Relaxed structures: P-3m1 SnS2(0001) on P-3m1 CaMg2N2(0001)

1 cell of SnS2(0001) on 1 of CaMg2N2(0001), with [2-1-10] along [11-20]; the film is strained by −3.8% and −3.8% in the plane and +3.8% along its normal. The learned potential PET-MAD placed the film on the substrate, for up to three pairs of terminations. DFT then relaxed up to 6 Å on each side of the interface, with the rest of the substrate held and the rest of the film rigid, and the same atoms of each slab alone.

The interface (3 Ca, 6 Mg, 6 N, 8 S and 4 Sn atoms), relaxed in r2SCAN+rVV10:
27
Lattice="3.5231 0 0 -1.7616 3.0511 0 0 0 53.76" pbc="T T F"
Mg 1.762 1.019 6.625
N 0.001 2.035 7.216
Ca 0.007 0.004 8.818
N 1.763 1.017 10.444
Mg 0.001 2.034 10.989
Mg 1.762 1.017 12.678
N 0 2.034 13.236
Ca 0 0 14.853
N 1.762 1.017 16.469
Mg 0 2.034 17.028
Mg 1.761 1.017 18.733
N 0.001 2.034 19.264
Ca -1.759 3.05 20.925
N 1.765 1.016 22.435
Mg 0.005 2.032 23.137
S -0.002 2.037 25.779
Sn 3.519 0.004 27.325
S 1.755 1.022 28.825
S 0.027 2.025 31.918
Sn -1.733 3.042 33.434
S 1.79 1.007 34.949
S 0.027 2.025 38.074
Sn -1.733 3.042 39.59
S 1.79 1.007 41.105
S 0.03 2.019 44.248
Sn -1.728 3.036 45.763
S 1.795 1.001 47.278

The strained slab of P-3m1 SnS2(0001) alone (8 S and 4 Sn atoms), relaxed in r2SCAN+rVV10:
12
Lattice="3.5231 0 0 -1.7616 3.0511 0 0 0 34.56" pbc="T T F"
S 0.011 2.04 6.554
Sn 0.013 0.008 8.068
S 1.773 1.022 9.583
S 0.005 2.038 12.646
Sn 0.005 0.004 14.162
S 1.768 1.02 15.677
S 0.005 2.038 18.801
Sn 0.005 0.004 20.317
S 1.768 1.02 21.832
S 0.008 2.032 24.976
Sn -1.751 3.049 26.491
S 1.772 1.014 28.006
